Relaxed surfaces of AgGaSe2 (I-42d)

Miller indices refer to the conventional cell with roughly a = 6.0 Å, c = 11.1 Å. A slab's termination, or an adsorbate's site, needn't be the most stable one. Unless it was free, the lattice is the bulk crystal's, which may come from another functional.

A (110) slab (6 Ag, 6 Ga and 12 Se atoms), relaxed in r2SCAN:
24
Lattice="6.9528 0 0 -1.7495 6.7291 0 0 0 25.3076" pbc="T T F"
Se 2.983 5.953 6.773
Se 0.049 2.425 7.475
Ga 6.524 0.111 7.905
Ag 2.366 3.733 7.921
Ag 2.056 6.557 9.128
Se -0.598 5.788 9.341
Ga -0.85 3.367 9.492
Se 3.836 2.507 9.709
Se 0.323 2.608 11.486
Se 2.736 5.74 11.628
Ag -1.735 6.7 11.568
Ga 2.637 3.31 11.66
Ga 1.763 6.675 13.648
Se 3.61 2.375 13.679
Ag -0.86 3.336 13.739
Se -0.552 5.973 13.822
Se 2.962 5.872 15.598
Ga 0.025 0.003 15.816
Se 0.277 2.424 15.967
Ag 2.93 3.192 16.179
Ag 3.241 0.369 17.387
Ga 5.649 3.475 17.403
Se -0.825 5.789 17.833
Se 3.858 2.589 18.535

A (101) slab (6 Ag, 6 Ga and 12 Se atoms), relaxed in r2SCAN with the first 10 atoms held:
24
Lattice="6.0147 0 0 -3.0074 6.2687 0 0 0 29.4019" pbc="T T F"
Se 1.504 5.404 11.647
Ag 3.007 3.383 12.477
Se 1.309 1.455 13.137
Ag 0 5.796 13.797
Se -1.504 3.775 14.627
Ga 0 1.94 15.116
Se 4.706 0.013 15.776
Ga 3.007 4.353 16.435
Se 1.504 2.519 16.924
Ag 3.007 0.498 17.755
Se 0.915 4.24 7.595
Ag 2.872 5.639 8.097
Ag 2.718 2.882 8.876
Se 1.635 0.486 9.41
Ga 0.094 4.796 9.749
Se -1.284 2.917 10.508
Ga 0.002 0.957 11.158
Se -1.715 4.843 18.408
Ag 0.17 3.116 19.152
Se 4.637 1.002 19.795
Ga 3.018 5.31 20.421
Ga 2.661 1.386 21.01
Se 1.66 3.509 21.275
Se -1.439 5.93 22.109

A (102) slab (12 Ag, 12 Ga and 24 Se atoms), relaxed in r2SCAN:
48
Lattice="6.0147 0 0 0 16.3009 0 0 0 24.8099" pbc="T T F"
Se 4.519 2.243 6.819
Se 4.844 6.062 7.102
Se 4.178 14.156 7.136
Se 4.521 9.897 7.514
Ag 5.466 0.011 7.765
Ga 5.627 3.93 7.871
Ag 5.673 12.283 7.978
Ga 5.742 7.997 8.123
Ag 3.344 1.683 9.089
Ag 3.197 5.698 9.146
Ga 3.137 14.108 9.216
Se 1.728 7.961 9.32
Se 1.398 3.76 9.418
Ga 3.059 10.052 9.437
Se 1.77 12.051 9.435
Se 1.547 15.994 9.396
Se 4.489 14.12 11.272
Ga 0.079 15.932 11.314
Se 4.741 1.673 11.38
Se 4.595 5.573 11.442
Ag 0.063 7.787 11.363
Se 4.39 9.814 11.443
Ag 5.981 11.961 11.376
Ga 0.088 3.662 11.47
Ga 3.096 5.618 13.34
Ag 3.07 1.492 13.447
Se 1.588 3.706 13.368
Se 1.734 7.607 13.43
Ag 2.974 13.62 13.434
Se 1.382 15.767 13.367
Ga 3.086 9.648 13.496
Se 1.482 11.46 13.538
Se 4.405 5.519 15.392
Se 4.554 9.587 15.413
Se 4.778 13.529 15.375
Ga 0.052 15.528 15.373
Se 4.736 1.318 15.489
Ga 0.129 11.473 15.594
Ag 0.19 3.582 15.664
Ag 0.337 7.596 15.721
Ga 2.735 1.283 16.687
Ag 2.666 13.298 16.832
Ga 2.619 5.349 16.939
Ag 2.459 9.268 17.044
Se 1.514 15.683 17.296
Se 1.836 3.217 17.708
Se 1.171 11.425 17.674
Se 1.512 7.036 17.991

A (211) slab (8 Ag, 8 Ga and 16 Se atoms), relaxed in r2SCAN with the first 13 atoms held:
32
Lattice="6.9528 0 0 -0.8521 10.953 0 0 0 24.6094" pbc="T T F"
Se 0.152 10.949 10.308
Ag 1.75 6.201 10.466
Se 6.23 7.13 10.708
Ga 0.875 2.275 11.119
Se 5.523 3.003 11.277
Ga 6.101 9.302 11.773
Se 3.796 9.923 12.184
Ag 5.226 5.375 12.426
Se 2.753 6.197 12.921
Ag 4.351 1.449 13.079
Se 1.878 2.378 13.321
Ga 2.624 8.476 13.732
Se 0.32 9.204 13.89
Se 4.996 4.907 7.64
Se 4.075 1.086 7.683
Ag 0.414 4.627 8.276
Se 2.597 7.843 8.546
Ag 6.137 0.268 8.687
Ga 4.432 2.957 9.041
Ga 4.502 6.745 9.087
Ag 2.757 10.241 9.646
Se 2.178 3.696 9.736
Ga 1.807 4.538 14.411
Se 6.436 5.168 14.861
Ag 5.63 7.647 15.165
Ag 1.37 0.601 15.31
Se 5.616 1.265 15.468
Ga 4.917 3.497 15.614
Se 3.371 8.5 16.019
Ga 3.008 10.838 16.449
Se 2.962 4.368 16.475
Se 2.166 0.55 17.739
